Relaxed structures from a DFT study of interstitial H near the interface of SiO2 on the polar faces of Al0.25Ga0.75N

They can include metastable forms and reference structures, such as a clean host or a free molecule. Learned potentials proposed many of the starting structures, and made any amorphous part.

A periodic cell (Al40Ga118H13N150O146Si66, net moment 1 μB), relaxed in HSE06:
533
Lattice="11.0371 11.4701 0 -11.9201 11.4701 0 0.8757 -0.6175 24.9292" pbc="T T T"
N -2.983 7.177 0.494
N -9.175 8.835 0.457
N 2.305 8.834 0.456
N -3.422 18.648 0.485
N -6.852 11.061 0.602
N 4.627 11.059 0.6
N -2.075 4.156 0.694
N 3.291 5.71 0.717
N 0.163 6.442 0.716
N -6.055 7.93 0.7
N 5.425 7.929 0.689
N -2.51 15.62 0.683
N -5.679 16.359 0.744
N 2.855 17.183 0.731
N -0.278 17.912 0.717
N 7.788 10.326 0.849
N 5.799 16.361 0.755
N -1.104 1.133 0.939
N 1.035 3.39 0.86
N -0.719 9.561 0.854
N -3.693 10.319 0.859
N -10.034 11.882 0.879
N 1.445 11.88 0.879
N -1.546 12.601 0.94
N -4.695 13.374 0.882
N 6.785 13.373 0.879
N 0.597 14.859 0.861
N -1.161 21.032 0.853
N -7.782 14.162 0.964
N 3.695 14.16 0.964
Ga -1.183 7.71 1.239
Ga -7.383 9.298 1.225
Ga 4.099 9.294 1.226
Ga -3.886 16.872 1.238
Ga -1.624 19.181 1.238
Ga -0.323 4.696 1.347
Ga -3.449 5.406 1.256
Ga 1.923 7.029 1.272
Ga -4.257 8.509 1.314
Ga 7.223 8.514 1.298
Al -10.422 10.062 1.288
Al 1.058 10.061 1.288
Ga -8.171 12.316 1.325
Ga 3.308 12.313 1.324
Ga -0.763 16.164 1.345
Ga 1.482 18.5 1.275
Ga -2.465 2.392 1.414
Ga 2.79 3.97 1.432
Al 5.015 6.168 1.366
Al -1.988 10.852 1.443
Al 9.49 10.854 1.442
Ga -5.125 11.554 1.361
Ga 6.354 11.553 1.359
Ga -2.905 13.861 1.413
Ga 2.35 15.439 1.435
Al 4.579 17.641 1.384
Al 0.595 1.652 1.466
Al 0.154 13.121 1.466
Ga -6.008 14.644 1.512
Ga 5.469 14.639 1.509
N -3.442 5.451 3.245
N -1.204 7.72 3.217
N 7.168 8.504 3.239
N -7.37 9.228 3.227
N 4.114 9.22 3.228
N 1.107 9.98 3.206
N -3.865 16.906 3.219
N -1.644 19.19 3.217
N 0.664 21.452 3.206
N 0.629 1.643 3.328
N -0.309 4.69 3.291
N 4.98 6.21 3.256
N 1.969 7.013 3.26
N -4.318 8.485 3.262
N -2.031 10.793 3.316
N 9.449 10.796 3.314
N -5.144 11.561 3.31
N 6.334 11.562 3.308
N -8.189 12.327 3.295
N 3.29 12.322 3.295
N 0.189 13.112 3.328
N -0.744 16.159 3.29
N 4.567 17.689 3.284
N 1.533 18.483 3.261
N 2.805 3.995 3.365
N -2.942 13.872 3.356
N 8.534 13.876 3.356
N -6.006 14.686 3.424
N 5.47 14.677 3.42
N 2.37 15.467 3.368
Ga 1.03 3.436 3.948
Ga -2.087 4.211 3.927
Al 3.255 5.747 3.907
Ga 0.164 6.482 3.877
Ga -2.964 7.222 3.896
Al -6.053 7.989 3.868
Al 5.438 7.972 3.866
Al 2.39 8.756 3.885
Ga -0.693 9.499 3.863
Ga -3.816 10.274 3.917
Ga 7.664 10.279 3.913
Ga -6.902 11.021 3.922
Ga 4.578 11.015 3.921
Ga -9.967 11.798 3.878
Ga 1.512 11.796 3.879
Ga -1.593 12.591 3.93
Ga 9.885 12.594 3.93
Ga -7.794 14.13 3.95
Ga 0.593 14.906 3.948
Ga -2.521 15.677 3.923
Al 5.88 16.447 3.923
Al -5.594 16.467 3.921
Al 2.823 17.22 3.912
Ga -0.275 17.952 3.876
Ga -3.411 18.689 3.887
Al 1.945 20.229 3.885
Ga -1.135 20.97 3.863
Ga -4.709 13.348 3.971
Ga 6.77 13.344 3.972
Ga 3.684 14.124 3.95
H 6.721 6.716 4.78
N 3.233 5.756 5.813
N -2.954 7.246 5.848
N -6.061 8.026 5.779
N 5.406 8.035 5.798
N 2.403 8.74 5.813
N -0.703 9.512 5.811
N -9.98 11.81 5.824
N 1.498 11.81 5.824
N -5.598 16.428 5.839
N 5.886 16.444 5.818
N 2.795 17.226 5.814
N 1.965 20.209 5.812
N -1.14 20.985 5.811
N 0.996 3.444 5.879
N -2.036 4.215 5.873
N 0.187 6.452 5.851
N -3.853 10.307 5.874
N 7.625 10.31 5.873
N -6.879 11.008 5.887
N 4.599 11.011 5.887
N -1.599 12.582 5.865
N 9.879 12.583 5.865
N -4.726 13.305 5.906
N 6.751 13.31 5.906
N -7.807 14.117 5.889
N 3.674 14.121 5.889
N 0.556 14.914 5.879
N -2.477 15.685 5.872
N -0.25 17.922 5.851
N -3.381 18.721 5.861
Al 1.927 6.983 6.421
Al -7.333 9.253 6.448
Ga -2.046 10.78 6.445
Ga 9.434 10.781 6.445
Al 1.491 18.452 6.421
Ga 0.618 1.622 6.469
Ga 2.781 3.958 6.455
Al -0.294 4.697 6.451
Ga -3.397 5.464 6.515
Ga 5.003 6.245 6.515
Ga -1.174 7.744 6.457
Ga -4.302 8.506 6.494
Ga 7.179 8.514 6.505
Al 4.133 9.264 6.456
Ga 1.055 10.033 6.452
Al -5.152 11.554 6.482
Al 6.325 11.558 6.482
Ga -8.221 12.309 6.478
Ga 3.258 12.313 6.478
Ga 0.177 13.092 6.469
Ga -2.936 13.867 6.455
Ga 8.542 13.868 6.455
Ga -6.026 14.64 6.495
Ga 5.457 14.659 6.487
Ga 2.341 15.43 6.454
Al -0.734 16.167 6.451
Ga -3.833 16.931 6.525
Ga 4.573 17.718 6.499
Ga -1.602 19.217 6.462
Ga 0.618 21.503 6.452
N -0.294 4.667 8.335
N 1.931 6.961 8.325
N -0.736 16.137 8.335
N 1.491 18.431 8.324
N 0.651 1.577 8.412
N 2.811 3.919 8.39
N -1.201 7.771 8.403
N -7.298 9.23 8.362
N 4.177 9.233 8.367
N -10.41 10.093 8.417
N 1.067 10.093 8.418
N -2.039 10.767 8.381
N 9.44 10.766 8.382
N -5.158 11.576 8.378
N 6.32 11.577 8.379
N -8.247 12.354 8.433
N 3.232 12.355 8.432
N 0.209 13.047 8.412
N -2.941 13.855 8.373
N 8.537 13.854 8.373
N -6.054 14.694 8.447
N 5.425 14.699 8.441
N 2.37 15.39 8.388
N -1.639 19.242 8.408
N -3.442 5.444 8.467
N 5.06 6.246 8.502
N -4.343 8.481 8.459
N 7.136 8.482 8.465
N -3.883 16.913 8.473
N 4.622 17.716 8.493
Ga 0.118 6.462 8.933
Ga 2.381 8.761 8.913
Al -7.804 14.145 8.939
Al 3.676 14.147 8.935
Ga -0.321 17.931 8.935
Ga 1.943 20.231 8.909
Ga 1.033 3.39 9.031
Ga -2.062 4.165 9.013
Ga 3.276 5.683 9.031
Ga -3.819 10.281 8.996
Ga 7.66 10.284 9
Ga -6.915 11.04 9.019
Ga 4.563 11.042 9.022
Al -9.964 11.838 9.04
Al 1.514 11.839 9.039
Ga -1.609 12.571 8.966
Ga 9.869 12.571 8.966
Ga -4.709 13.377 9.02
Ga 6.768 13.38 9.017
Ga 0.592 14.86 9.03
Ga -2.501 15.634 9.016
Ga 2.839 17.154 9.025
Ga -2.964 7.239 9.1
Al -6.054 8.007 9.146
Ga -0.701 9.537 9.07
Al -5.599 16.42 9.136
Al 5.88 16.422 9.132
Ga -3.403 18.71 9.104
Ga -1.141 21.008 9.072
Al 5.423 8.009 9.151
N 2.359 8.687 10.848
N -7.834 14.194 10.775
N 3.646 14.194 10.772
N 1.919 20.158 10.845
N -2.045 4.104 10.923
N 0.156 6.486 10.856
N -3.783 10.291 10.913
N 7.696 10.292 10.916
N -1.62 12.585 10.868
N 9.858 12.585 10.868
N -2.485 15.574 10.925
N -0.284 17.956 10.858
N 0.992 3.308 10.976
N 3.203 5.722 11.013
N -2.943 7.241 11.04
N -6.947 11.021 11.008
N 4.531 11.021 11.01
N -9.93 11.855 10.991
N 1.549 11.855 10.991
N -4.664 13.383 10.968
N 6.814 13.384 10.966
N 0.551 14.778 10.975
N 2.764 17.193 11.008
N -3.384 18.712 11.043
N -6.134 8.078 11.137
N 5.344 8.079 11.14
N -0.652 9.578 11.069
N -5.606 16.4 11.097
N 5.874 16.401 11.094
N -1.092 21.049 11.07
Al 1.875 6.952 11.167
Al 1.436 18.423 11.163
Al 0.547 1.538 11.546
Ga -0.281 4.671 11.515
Ga -2.045 10.831 11.532
Ga 9.434 10.832 11.534
Ga -5.126 11.581 11.513
Ga 6.353 11.583 11.514
Ga -8.121 12.465 11.481
Ga 3.358 12.467 11.481
Al 0.106 13.008 11.546
Al -2.897 13.837 11.543
Al 8.582 13.838 11.542
Ga -0.721 16.141 11.516
Ga 2.747 3.889 11.645
Ga -10.303 10.048 11.556
Ga 1.174 10.048 11.556
Ga -6.099 14.549 11.574
Ga 5.38 14.551 11.572
Ga 2.307 15.361 11.642
Ga -3.317 5.406 11.657
Ga -1.147 7.737 11.73
Ga -4.259 8.541 11.677
Ga 7.22 8.542 11.679
Al -7.535 9.332 11.65
Al 3.942 9.333 11.653
Ga -3.758 16.875 11.659
Ga -1.586 19.207 11.732
Ga 4.973 6.216 11.796
Ga 4.532 17.686 11.793
O -6.84 13.467 13.032
O 4.638 13.468 13.03
O -8.784 9.72 13.106
O 2.693 9.721 13.108
O 0.233 0.944 13.16
H 2.799 3.78 13.169
O -0.098 5.146 13.25
H -0.936 7.85 13.249
O -0.207 12.414 13.16
O -2.602 13.604 13.233
O 8.875 13.605 13.232
H 2.36 15.253 13.165
O -4.985 11.398 13.281
O 6.494 11.4 13.282
O -0.539 16.615 13.251
H -1.376 19.32 13.251
O -2.783 5.255 13.372
O -3.951 8.92 13.443
O 7.527 8.921 13.445
O -3.225 16.723 13.374
O 4.974 6.056 13.623
O 4.532 17.526 13.622
O -2.397 11.043 13.716
O 9.081 11.043 13.717
Si -1.621 12.551 13.94
Si 9.857 12.552 13.94
Si -3.98 10.411 14.027
Si 7.498 10.412 14.029
Si -1.396 5.237 14.183
Si -1.838 16.705 14.184
Si -6.712 13.745 14.642
Si 4.766 13.745 14.64
O 3.273 7.694 14.659
Si -8.471 9.274 14.687
Si 3.006 9.274 14.689
O 2.833 19.165 14.659
O -5.541 14.887 14.783
O 5.938 14.886 14.782
O -7.091 10.049 14.929
O 4.387 10.048 14.93
Si 4.14 6.353 14.967
Si 3.699 17.823 14.966
O -8.186 14.18 15.149
O 3.292 14.18 15.145
O -1.31 4.001 15.214
O 3.002 5.22 15.235
O -1.389 6.547 15.171
O -1.752 15.47 15.216
O 2.56 16.69 15.235
O -1.831 18.016 15.171
O -0.845 1.457 15.473
O -4.554 10.478 15.55
O -1.286 12.926 15.473
O 6.923 10.479 15.551
O -6.304 12.487 15.555
O 5.173 12.488 15.554
O 1.16 3.227 15.681
O 0.719 14.698 15.682
Si 2.691 3.743 15.819
O -9.602 9.549 15.811
O 1.877 9.548 15.814
Si 2.25 15.213 15.818
O -3.725 5.581 15.897
Si -6.097 10.92 15.855
Si 5.38 10.921 15.855
O -4.168 17.052 15.897
Si -0.406 2.947 15.999
Si -0.847 14.416 16
Si -4.796 15.539 16.074
Si 6.683 15.538 16.073
O -6.429 6.561 16.333
O 5.048 6.562 16.334
Si -2.532 6.659 16.289
Si -2.974 18.129 16.288
O -2.84 8.254 16.528
O 8.639 8.255 16.526
O -0.561 9.646 16.653
O -3.777 14.477 16.737
O 7.702 14.475 16.736
O -1.003 21.118 16.651
Si 0.967 9.389 17.162
O -5.986 15.73 17.16
O 5.494 15.729 17.16
Si 0.526 20.86 17.159
O 2.97 3.789 17.388
Si -2.008 9.382 17.356
Si 9.471 9.383 17.354
O -6.565 10.577 17.353
O 4.911 10.579 17.354
O 2.533 15.257 17.386
O -0.85 3.046 17.565
O -2.871 10.73 17.636
O 8.608 10.731 17.634
O -1.292 14.515 17.566
Si 5.59 5.755 17.668
O -2.013 6.168 17.742
Si 5.15 17.225 17.668
O -2.456 17.638 17.741
O 1.079 7.934 17.915
O 0.639 19.405 17.911
Si -2.403 2.958 18.07
Si -2.845 14.428 18.071
O -10.044 10.534 18.228
O 1.433 10.534 18.231
O -4.558 6.269 18.495
O 6.919 6.269 18.495
Si 3.128 4.606 18.748
O 4.386 5.63 18.727
Si 2.688 16.075 18.746
O 3.946 17.1 18.727
Si -3.048 5.768 18.922
O -1.602 8.906 18.853
Si -6.537 11.011 18.908
Si 4.941 11.012 18.91
O -3.037 13.051 18.868
O 8.443 13.051 18.868
Si -3.49 17.239 18.921
O -2.043 20.377 18.851
O 1.826 5.538 18.978
Si -3.443 11.503 18.964
Si 8.036 11.503 18.963
O 1.386 17.007 18.971
O -2.89 4.156 19.062
O -7.424 12.358 19.112
O 4.055 12.359 19.117
O -3.332 15.627 19.062
O -5.013 11.396 19.189
O 6.466 11.396 19.187
Si 1.383 7.063 19.276
Si 0.943 18.532 19.271
O 3.393 3.424 19.804
O -7.026 9.727 19.79
O 4.453 9.727 19.791
Si -10.229 11.09 19.753
Si 1.249 11.09 19.756
O 2.949 14.895 19.804
O 2.111 1.166 19.962
O 2.612 7.806 20.013
O 1.668 12.637 19.963
O 2.171 19.274 20.009
Si -8.329 13.318 20.073
Si 3.148 13.319 20.075
Si -1.52 9.837 20.186
Si 9.96 9.837 20.183
O -0.281 10.86 20.18
O 11.198 10.863 20.176
O -2.569 6.486 20.281
O 0.099 6.891 20.272
O -2.809 10.786 20.271
O 8.67 10.784 20.27
O -3.01 17.959 20.279
O -0.341 18.36 20.266
Si -8.206 9.098 20.713
Si 3.273 9.1 20.715
O -9.333 10.252 20.799
O 2.147 10.254 20.802
Si -1.732 18.593 21.048
Si -1.294 7.122 21.053
O -1.437 8.714 21.322
O -1.873 20.184 21.319
O -7.574 13.356 21.496
O 3.901 13.359 21.499
O -6.127 11.217 22.106
O 5.352 11.22 22.104
O -7.838 8.653 22.237
O 3.641 8.656 22.239
O -1.386 6.463 22.562
Si -6.673 12.632 22.599
Si 4.805 12.634 22.599
O -1.824 17.934 22.557
O 5.363 4.204 23.226
O -5.332 8.639 23.182
O 6.149 8.639 23.172
O 4.921 15.677 23.235
O 0 4.291 23.298
O 2.764 4.705 23.34
O 1.567 7.313 23.262
O -0.439 15.761 23.289
O 1.126 18.782 23.262
O -1.262 1.924 23.39
O -2.694 4.104 23.398
O -4.078 6.259 23.409
O 7.405 6.261 23.4
O -5.484 13.415 23.376
O -1.698 13.389 23.379
O 5.994 13.419 23.377
O -3.134 15.566 23.391
O 2.324 16.174 23.357
O 1.556 0.874 23.523
Ga -5.452 10.377 23.541
Ga 6.026 10.376 23.537
O 1.114 12.342 23.523
O 4.683 6.614 23.55
O -2.746 8.331 23.582
O 8.736 8.336 23.576
Si 2.712 8.377 23.559
O -1.137 10.345 23.646
O 10.343 10.351 23.636
O -3.709 10.907 23.594
O 7.769 10.909 23.584
O 4.239 18.087 23.561
Si 2.271 19.847 23.558
Ga 1.204 5.571 23.69
Si -2.522 6.746 23.684
O -9.45 9.864 23.686
O 2.027 9.863 23.687
O -7.788 12.133 23.743
O 3.691 12.131 23.743
Ga -4.897 15.187 23.726
Ga 6.58 15.19 23.733
Ga 0.762 17.041 23.691
Si -2.96 18.221 23.676
Si -1.264 3.466 23.807
Si 4.211 5.078 23.846
Si 6.155 7.237 23.844
Si -1.701 14.931 23.797
Ga -0.19 0.594 23.888
Si -5.325 7.237 23.855
Ga -0.632 12.059 23.889
Si 3.772 16.551 23.859
Si -2.609 9.854 24.02
Si 8.872 9.86 24.012
Si -9.191 11.415 24.051
Si 2.287 11.413 24.051
H 1.938 2.751 24.766
H 0.102 9.043 24.765
H -3.859 12.726 24.788
H 7.623 12.726 24.785
H 1.501 14.221 24.767
H -0.339 20.514 24.763
H -6.81 13.579 24.881
H 4.665 13.577 24.88
